Relaxed structures: Fm-3m ThO2(111) on R-3m YOF(0001)

1 cell of ThO2(111) on 1 of YOF(0001), with [01-1] along [1-210]; the film is strained by −4.2% and −4.2% in the plane and +5.1% along its normal. The learned potential PET-MAD placed the film on the substrate, for up to three pairs of terminations. DFT then relaxed up to 6 Å on each side of the interface, with the rest of the substrate held and the rest of the film rigid, and the same atoms of each slab alone.

The interface (6 F, 18 O, 6 Th and 6 Y atoms), relaxed in r2SCAN+rVV10:
36
Lattice="3.786 0 0 -1.893 3.2788 0 0 0 51.2" pbc="T T F"
F 1.896 1.097 6.74
Y 0 2.186 7.802
O 0.002 0 8.373
O 0.001 2.186 10.058
Y 3.785 0.001 10.621
F 1.893 1.093 11.68
F 0 0 13.037
Y 1.893 1.093 14.083
O 0 2.186 14.638
O 1.893 1.093 16.355
Y 0 2.186 16.911
F 0 0 17.957
F 0 2.185 19.326
Y 1.893 3.277 20.374
O 1.893 1.092 20.931
O 1.893 3.277 22.648
Y 1.893 1.091 23.205
F -0.001 2.184 24.185
O 1.892 1.091 25.764
Th -0.001 2.183 26.663
O 1.892 3.276 27.536
O -0.001 2.183 29.16
Th 1.892 3.276 30.032
O 1.892 1.09 30.905
O 1.892 3.276 32.53
Th 1.892 1.09 33.409
O -0.002 2.183 34.286
O 1.892 1.09 35.922
Th -0.001 2.183 36.801
O 1.891 3.275 37.678
O -0.001 2.183 39.314
Th 1.893 3.275 40.203
O 1.892 1.09 41.089
O 3.783 0.001 42.631
Th 1.891 1.093 43.536
O -0.003 2.183 44.393

The strained slab of Fm-3m ThO2(111) alone (12 O and 6 Th atoms), relaxed in r2SCAN+rVV10:
18
Lattice="3.786 0 0 -1.893 3.2788 0 0 0 32" pbc="T T F"
O 1.892 1.083 6.729
Th -0.001 2.176 7.586
O 1.892 3.268 8.465
O -0.001 2.176 10.053
Th 1.892 3.268 10.932
O 1.893 1.082 11.804
O 1.892 3.268 13.428
Th 1.893 1.083 14.308
O -0.001 2.175 15.185
O 1.892 1.083 16.821
Th 0 2.175 17.7
O 1.892 3.268 18.577
O -0.001 2.175 20.213
Th 1.893 3.268 21.102
O 1.892 1.083 21.987
O 1.891 3.273 23.529
Th 1.891 1.086 24.435
O -0.002 2.175 25.291
